Relaxed structures: I41/amd Sn(110) on I4/mcm Zr2Ni(211)

10 cells of Sn(110) on 3 of Zr2Ni(211), with [1-12] along [1-31]; the film is strained by +1.0% and −2.6% in the plane and +0.8% along its normal. The learned potential PET-MAD placed the film on the substrate, for up to three pairs of terminations. DFT then relaxed up to 6 Å on each side of the interface, with the rest of the substrate held and the rest of the film rigid, and the same atoms of each slab alone.

The interface (Ni30Sn60Zr60), relaxed in r2SCAN+rVV10:
150
Lattice="-6.6098 8.1971 0 -9.1674 -8.1971 0 0 0 38.4" pbc="T T F"
Zr -11.208 -1.033 7.559
Zr -5.949 -1.033 7.559
Zr -7.299 7.164 7.559
Zr -11.024 -4.51 7.905
Zr -5.765 -4.51 7.905
Zr -14.057 1.088 7.875
Zr -8.798 1.088 7.875
Zr -3.538 1.088 7.875
Zr -7.115 3.687 7.905
Zr -13.916 -2.238 8.338
Zr -8.657 -2.238 8.338
Zr -3.398 -2.238 8.338
Ni -10.043 -6.83 8.406
Ni -11.393 1.367 8.406
Ni -6.134 1.367 8.406
Ni -12.605 -0.42 9.69
Ni -7.346 -0.42 9.69
Ni -2.087 -0.42 9.69
Zr -8.524 -4.8 9.874
Zr -9.874 3.397 9.874
Zr -4.615 3.397 9.874
Zr -11.173 -2.778 10.248
Zr -5.914 -2.778 10.248
Zr -7.265 5.419 10.248
Zr -15.203 0.04 10.373
Zr -9.944 0.04 10.373
Zr -4.685 0.04 10.373
Zr -12.573 2.175 10.723
Zr -7.314 2.175 10.723
Zr -2.055 2.175 10.723
Ni -13.829 -2.275 10.998
Ni -8.57 -2.275 10.998
Ni -3.311 -2.275 10.998
Ni -9.866 -4.154 12.245
Ni -11.216 4.043 12.245
Ni -5.957 4.043 12.245
Zr -12.498 -0.361 12.428
Zr -7.239 -0.361 12.428
Zr -1.98 -0.361 12.428
Zr -8.54 -6.456 12.853
Zr -12.496 -3.697 12.892
Zr -7.237 -3.697 12.892
Zr -9.891 1.741 12.853
Zr -4.632 1.741 12.853
Zr -8.588 4.5 12.892
Zr -9.895 -1.597 13.287
Zr -4.636 -1.597 13.287
Zr -5.987 6.6 13.287
Ni -12.52 2.178 13.504
Ni -7.261 2.178 13.504
Ni -2.002 2.178 13.504
Ni -13.816 0.274 14.774
Ni -8.569 0.306 14.778
Ni -3.316 0.295 14.776
Zr -9.822 -4.126 14.983
Zr -11.19 4.08 15.006
Zr -5.932 4.071 15.006
Zr -12.475 -2.035 15.392
Zr -7.233 -2.009 15.372
Zr -11.18 0.716 15.443
Zr -5.94 0.741 15.448
Zr -0.681 0.708 15.387
Zr -8.595 6.17 15.382
Zr -7.232 -5.371 15.78
Zr -3.334 2.843 15.804
Zr -8.613 2.851 15.834
Ni -9.87 -1.571 16.103
Ni -4.616 -1.567 16.089
Ni -5.953 6.6 16.077
Ni -5.859 -3.454 17.269
Ni -11.13 -3.446 17.291
Ni -7.224 4.727 17.257
Zr -13.804 0.305 17.507
Zr -3.303 0.337 17.52
Zr -8.571 0.369 17.526
Zr -9.785 -5.845 17.776
Zr -8.465 -3.055 17.885
Zr -11.206 2.38 17.875
Zr -5.895 2.398 17.898
Zr -4.561 5.148 17.962
Zr -9.888 5.176 17.969
Zr -7.291 7.304 18.337
Zr -5.961 -0.862 18.402
Zr -11.182 -0.931 18.473
Ni -3.226 2.896 18.547
Ni -7.234 -5.334 18.558
Ni -8.543 2.885 18.598
Ni -8.518 -7.114 19.801
Sn -7.152 4.684 19.828
Sn -10.657 -3.732 19.86
Sn -6.04 -3.502 19.886
Ni -9.899 1.071 20.043
Ni -4.595 1.107 20.078
Sn -8.643 -1.191 20.185
Sn -3.475 -1.173 20.242
Sn -1.933 1.3 20.187
Sn -13.99 -1.215 20.269
Sn -12.491 1.32 20.26
Sn -7.211 1.325 20.308
Sn -10.029 3.567 20.611
Sn -4.476 3.567 20.693
Sn -12.089 -2.724 22.405
Sn -5.119 1.067 22.644
Sn -9.472 1.36 22.625
Sn -6.317 5.535 22.618
Sn -8.958 -2.678 22.689
Sn -9.393 5.568 22.718
Sn -10.068 -6.719 22.819
Sn -5.871 -2.855 22.777
Sn -13.691 1.481 22.846
Sn -6.957 -0.636 24.55
Sn -11.543 -4.818 24.597
Sn -13.176 -0.763 24.613
Sn -10.1 -0.695 24.65
Sn -11.665 3.196 24.597
Sn -5.5 3.333 24.576
Sn -3.763 -0.672 24.724
Sn -8.536 3.316 24.654
Sn -7.244 7.493 24.703
Sn -8.361 -4.763 24.777
Sn -9.015 -6.878 26.779
Sn -10.743 -2.779 26.779
Sn -7.587 -2.779 26.779
Sn -4.432 -2.779 26.779
Sn -12.47 1.319 26.779
Sn -9.314 1.319 26.779
Sn -6.159 1.319 26.779
Sn -3.004 1.319 26.779
Sn -7.886 5.418 26.779
Sn -4.731 5.418 26.779
Sn -9.88 -4.829 28.883
Sn -6.725 -4.829 28.883
Sn -14.763 -0.73 28.883
Sn -11.607 -0.73 28.883
Sn -8.452 -0.73 28.883
Sn -5.297 -0.73 28.883
Sn -2.141 -0.73 28.883
Sn -10.179 3.368 28.883
Sn -7.024 3.368 28.883
Sn -3.868 3.368 28.883
Sn -12.308 -2.786 30.907
Sn -9.153 -2.786 30.907
Sn -5.997 -2.786 30.907
Sn -14.035 1.313 30.907
Sn -10.88 1.313 30.907
Sn -7.724 1.313 30.907
Sn -4.569 1.313 30.907
Sn -1.413 1.313 30.907
Sn -9.451 5.411 30.907
Sn -6.296 5.411 30.907

The strained slab of I41/amd Sn(110) alone (Sn60), relaxed in r2SCAN+rVV10:
60
Lattice="-6.6098 8.1971 0 -9.1674 -8.1971 0 0 0 24" pbc="T T F"
Sn -9.292 -5.228 6.748
Sn -6.137 -5.228 6.748
Sn -14.175 -1.131 6.748
Sn -11.019 -1.129 6.749
Sn -7.864 -1.129 6.748
Sn -4.708 -1.13 6.749
Sn -1.553 -1.13 6.749
Sn -9.591 2.969 6.749
Sn -6.435 2.968 6.75
Sn -3.28 2.968 6.749
Sn -12.511 -3.011 8.735
Sn -9.355 -3.011 8.734
Sn -6.2 -3.011 8.735
Sn -14.238 1.087 8.733
Sn -11.084 1.088 8.735
Sn -7.928 1.087 8.735
Sn -4.772 1.087 8.736
Sn -1.617 1.088 8.735
Sn -9.655 5.186 8.735
Sn -6.499 5.186 8.735
Sn -11 -5.008 10.941
Sn -7.845 -5.009 10.94
Sn -12.726 -0.91 10.941
Sn -9.571 -0.91 10.941
Sn -6.416 -0.91 10.941
Sn -3.26 -0.91 10.941
Sn -11.3 3.189 10.94
Sn -8.144 3.189 10.94
Sn -4.989 3.189 10.941
Sn -6.714 7.288 10.941
Sn -8.951 -6.938 13.034
Sn -10.678 -2.84 13.034
Sn -7.522 -2.84 13.034
Sn -4.367 -2.84 13.034
Sn -12.405 1.259 13.034
Sn -9.249 1.259 13.034
Sn -6.094 1.259 13.034
Sn -2.939 1.259 13.034
Sn -7.821 5.358 13.034
Sn -4.666 5.358 13.034
Sn -9.815 -4.889 15.139
Sn -6.66 -4.889 15.139
Sn -14.698 -0.79 15.139
Sn -11.543 -0.79 15.139
Sn -8.387 -0.79 15.139
Sn -5.232 -0.79 15.139
Sn -2.076 -0.79 15.139
Sn -10.114 3.308 15.139
Sn -6.959 3.308 15.139
Sn -3.804 3.308 15.139
Sn -12.243 -2.846 17.163
Sn -9.088 -2.846 17.163
Sn -5.932 -2.846 17.163
Sn -13.97 1.252 17.163
Sn -10.815 1.252 17.163
Sn -7.66 1.252 17.163
Sn -4.504 1.252 17.163
Sn -1.349 1.252 17.163
Sn -9.387 5.351 17.163
Sn -6.231 5.351 17.163

The interface (Ni30Sn60Zr60), relaxed in r2SCAN+rVV10:
150
Lattice="-6.6098 8.1971 0 -9.1674 -8.1971 0 0 0 38.4" pbc="T T F"
Ni -12.526 -0.431 7.57
Ni -7.267 -0.431 7.57
Ni -2.008 -0.431 7.57
Zr -8.53 -4.759 7.752
Zr -9.881 3.438 7.752
Zr -4.622 3.438 7.752
Zr -11.248 -2.727 8.081
Zr -5.989 -2.727 8.081
Zr -15.163 0.078 8.073
Zr -9.903 0.078 8.073
Zr -4.644 0.078 8.073
Zr -7.339 5.47 8.081
Zr -12.58 2.168 8.479
Zr -7.321 2.168 8.479
Zr -2.062 2.168 8.479
Ni -8.662 -2.309 8.574
Ni -3.404 -2.309 8.574
Ni -4.754 5.888 8.574
Ni -9.898 -4.145 9.902
Ni -4.639 -4.145 9.902
Ni -5.99 4.052 9.902
Zr -12.497 -0.375 10.109
Zr -7.238 -0.375 10.109
Zr -1.979 -0.375 10.109
Zr -8.529 -6.483 10.492
Zr -9.879 1.714 10.492
Zr -4.62 1.714 10.492
Zr -12.527 -3.716 10.57
Zr -7.268 -3.716 10.57
Zr -8.619 4.481 10.57
Zr -9.9 -1.601 10.951
Zr -4.641 -1.601 10.951
Zr -5.992 6.596 10.951
Ni -12.517 2.169 11.199
Ni -7.258 2.169 11.199
Ni -1.999 2.169 11.199
Ni -13.823 0.291 12.458
Ni -8.564 0.291 12.458
Ni -3.305 0.291 12.458
Zr -9.838 -4.131 12.675
Zr -11.189 4.066 12.675
Zr -5.93 4.066 12.675
Zr -12.496 -2.031 13.071
Zr -7.237 -2.031 13.071
Zr -11.193 0.727 13.11
Zr -5.934 0.727 13.11
Zr -0.675 0.727 13.11
Zr -8.588 6.166 13.071
Zr -7.242 -5.37 13.505
Zr -8.592 2.828 13.505
Zr -3.333 2.828 13.505
Ni -9.849 -1.603 13.726
Ni -4.629 -1.571 13.72
Ni -5.947 6.612 13.676
Ni -7.267 4.716 14.825
Ni -11.119 -3.482 15.048
Ni -5.958 -3.441 15.03
Zr -13.783 0.309 15.188
Zr -8.517 0.29 15.233
Zr -3.298 0.333 15.256
Zr -11.232 2.415 15.541
Zr -3.365 -3.004 15.601
Zr -5.878 2.349 15.625
Zr -4.557 5.127 15.575
Zr -9.806 -5.765 15.672
Zr -8.527 -3.005 15.754
Zr -11.191 -0.924 16.029
Zr -7.319 7.35 15.954
Zr -5.935 -0.891 16.138
Ni -8.542 2.787 16.204
Ni -7.234 -5.294 16.373
Ni -3.241 2.845 16.356
Zr -7.204 4.739 17.28
Ni -8.495 -7.182 17.513
Ni -9.781 1.004 17.46
Ni -4.527 1.013 17.574
Zr -11.157 -3.383 17.848
Zr -5.895 -3.403 17.817
Zr -13.917 -1.383 17.936
Zr -3.192 -1.4 18.086
Zr -12.449 1.347 18.076
Zr -8.517 -1.273 18.164
Zr -1.893 1.442 18.303
Zr -7.136 1.576 18.405
Zr -9.857 3.506 18.356
Zr -4.654 3.606 18.541
Ni -7.206 7.28 18.71
Zr -8.507 -4.678 18.81
Ni -11.155 -0.785 18.751
Ni -5.829 -0.799 18.893
Sn -14.825 0.72 20.092
Sn -9.804 1.065 20.063
Sn -4.445 1.074 20.144
Sn -7.332 4.765 20.063
Sn -4.16 -2.632 20.504
Sn -12.904 -2.251 20.488
Sn -7.074 -2.471 20.58
Sn -9.991 -2.309 20.554
Sn -12.425 2.884 20.561
Sn -11.06 -5.036 20.72
Sn -1.973 -0.501 20.852
Sn -7.086 0.402 21.354
Sn -4.625 3.59 22.16
Sn -8.541 -4.722 22.586
Sn -12.617 -0.342 22.727
Sn -9.646 -0.302 22.771
Sn -7.925 3.974 22.786
Sn -4.314 -0.526 22.925
Sn -6.53 8.047 22.895
Sn -11.062 3.885 22.952
Sn -5.84 5.645 24.507
Sn -8.837 -2.476 24.595
Sn -7.233 1.717 24.642
Sn -4.155 1.871 24.621
Sn -10.301 -6.394 24.703
Sn -5.836 -2.37 24.706
Sn -13.606 1.767 24.713
Sn -11.906 -2.38 24.774
Sn -10.438 1.701 24.81
Sn -9.114 5.907 24.758
Sn -9.445 -4.425 26.812
Sn -6.289 -4.425 26.812
Sn -14.327 -0.327 26.812
Sn -11.172 -0.327 26.812
Sn -8.016 -0.327 26.812
Sn -4.861 -0.327 26.812
Sn -1.706 -0.327 26.812
Sn -9.743 3.772 26.812
Sn -6.588 3.772 26.812
Sn -3.433 3.772 26.812
Sn -8.582 -6.475 28.917
Sn -13.465 -2.376 28.917
Sn -10.309 -2.376 28.917
Sn -7.154 -2.376 28.917
Sn -3.999 -2.376 28.917
Sn -12.037 1.722 28.917
Sn -8.881 1.722 28.917
Sn -5.726 1.722 28.917
Sn -2.57 1.722 28.917
Sn -7.453 5.821 28.917
Sn -11.01 -4.432 30.941
Sn -7.855 -4.432 30.941
Sn -12.737 -0.333 30.941
Sn -9.582 -0.333 30.941
Sn -6.426 -0.333 30.941
Sn -3.271 -0.333 30.941
Sn -11.309 3.765 30.941
Sn -8.153 3.765 30.941
Sn -4.998 3.765 30.941
Sn -6.725 7.864 30.941

The interface (Ni30Sn60Zr60), relaxed in r2SCAN+rVV10:
150
Lattice="-6.6098 8.1971 0 -9.1674 -8.1971 0 0 0 38.4" pbc="T T F"
Ni -10.082 -6.726 7.144
Ni -11.433 1.471 7.144
Ni -6.174 1.471 7.144
Ni -12.539 -0.447 8.178
Ni -7.28 -0.447 8.178
Ni -2.021 -0.447 8.178
Zr -8.594 -4.817 8.37
Zr -9.945 3.38 8.37
Zr -4.686 3.38 8.37
Zr -11.225 -2.699 8.737
Zr -5.966 -2.699 8.737
Zr -15.163 0.15 8.693
Zr -9.904 0.15 8.693
Zr -4.645 0.15 8.693
Zr -7.317 5.499 8.737
Ni -13.888 -2.297 9.203
Ni -8.629 -2.297 9.203
Ni -3.37 -2.297 9.203
Zr -12.579 2.138 9.22
Zr -7.321 2.138 9.22
Zr -2.062 2.138 9.22
Ni -9.903 -4.145 10.531
Ni -4.644 -4.145 10.531
Ni -5.995 4.052 10.531
Zr -12.488 -0.422 10.8
Zr -7.229 -0.422 10.8
Zr -1.97 -0.422 10.8
Zr -8.54 -6.492 11.203
Zr -12.536 -3.709 11.237
Zr -7.277 -3.709 11.237
Zr -9.891 1.705 11.203
Zr -4.632 1.705 11.203
Zr -8.627 4.488 11.237
Zr -9.902 -1.62 11.608
Zr -4.643 -1.62 11.608
Zr -5.993 6.577 11.608
Ni -12.528 2.171 11.895
Ni -7.269 2.171 11.895
Ni -2.01 2.171 11.895
Ni -13.823 0.291 13.133
Ni -8.564 0.291 13.133
Ni -3.305 0.291 13.133
Zr -9.838 -4.131 13.35
Zr -11.189 4.066 13.35
Zr -5.93 4.066 13.35
Zr -12.496 -2.031 13.745
Zr -7.237 -2.031 13.745
Zr -8.588 6.166 13.745
Zr -11.193 0.727 13.784
Zr -5.934 0.727 13.784
Zr -0.675 0.727 13.784
Zr -7.251 -5.385 14.209
Zr -3.331 2.803 14.223
Zr -8.584 2.857 14.188
Ni -9.848 -1.618 14.354
Ni -4.616 -1.592 14.368
Ni -5.934 6.598 14.364
Ni -11.127 -3.546 15.547
Ni -5.942 -3.456 15.571
Ni -7.223 4.735 15.698
Zr -8.541 0.315 15.91
Zr -3.303 0.276 15.908
Zr -13.773 0.319 15.956
Zr -11.092 2.393 16.188
Zr -5.903 2.368 16.269
Zr -8.555 -2.929 16.416
Zr -9.818 5.242 16.375
Zr -4.64 5.166 16.35
Zr -9.821 -5.884 16.537
Zr -11.265 -0.899 16.583
Zr -7.216 7.245 16.565
Zr -5.947 -0.902 16.675
Ni -7.242 -5.297 16.951
Ni -3.225 2.804 16.996
Ni -8.435 2.906 16.978
Zr -5.726 -3.613 18.062
Zr -11.115 -3.494 18.079
Ni -9.756 1.11 18.124
Ni -4.416 1.137 18.205
Ni -8.412 -6.948 18.407
Zr -7.125 4.773 18.463
Zr -12.397 1.472 18.734
Zr -13.595 -1.332 18.793
Zr -3.597 -1.226 18.849
Zr -7.083 1.258 18.785
Zr -9.332 -1.193 18.98
Zr -9.771 3.431 19.235
Zr -4.501 3.572 19.32
Sn -0.726 -0.581 19.423
Zr -8.481 -4.405 19.492
Sn -6.61 -1.54 19.882
Zr -1.853 2.01 19.973
Sn -11.373 -2.905 20.803
Sn -4.621 0.934 20.824
Sn -5.651 -4.31 20.872
Sn -10.24 0.947 20.912
Sn -14.291 1 20.992
Sn -7.218 2.975 21.035
Sn -8.958 5.53 21.221
Sn -5.729 5.556 21.181
Sn -2.003 0.056 22.459
Sn -9.674 -4.963 22.551
Sn -3.638 3.225 22.609
Sn -8.457 -1.052 22.652
Sn -5.37 -1.006 22.921
Sn -9.957 3.245 22.936
Sn -11.656 -0.881 22.976
Sn -6.771 -5.109 23.395
Sn -14.773 -0.841 23.403
Sn -6.623 3.399 23.785
Sn -10.387 -2.925 24.947
Sn -8.952 1.107 24.992
Sn -4.213 -2.859 25.056
Sn -5.796 1.003 25.106
Sn -2.846 1.285 25.124
Sn -7.875 5.596 25.135
Sn -8.99 -6.803 25.167
Sn -7.367 -2.829 25.15
Sn -12.03 1.169 25.204
Sn -4.25 5.265 25.157
Sn -11.258 -4.889 27.239
Sn -8.103 -4.889 27.239
Sn -12.985 -0.79 27.239
Sn -9.83 -0.79 27.239
Sn -6.674 -0.79 27.239
Sn -3.519 -0.79 27.239
Sn -11.557 3.308 27.239
Sn -8.402 3.308 27.239
Sn -5.246 3.308 27.239
Sn -6.973 7.407 27.239
Sn -12.123 -2.84 29.344
Sn -8.967 -2.84 29.344
Sn -5.812 -2.84 29.344
Sn -13.85 1.259 29.344
Sn -10.695 1.259 29.344
Sn -7.539 1.259 29.344
Sn -4.384 1.259 29.344
Sn -1.228 1.259 29.344
Sn -9.266 5.357 29.344
Sn -6.111 5.357 29.344
Sn -9.668 -4.895 31.368
Sn -6.513 -4.895 31.368
Sn -14.551 -0.797 31.368
Sn -11.395 -0.797 31.368
Sn -8.24 -0.797 31.368
Sn -5.084 -0.797 31.368
Sn -1.929 -0.797 31.368
Sn -9.967 3.302 31.368
Sn -6.811 3.302 31.368
Sn -3.656 3.302 31.368
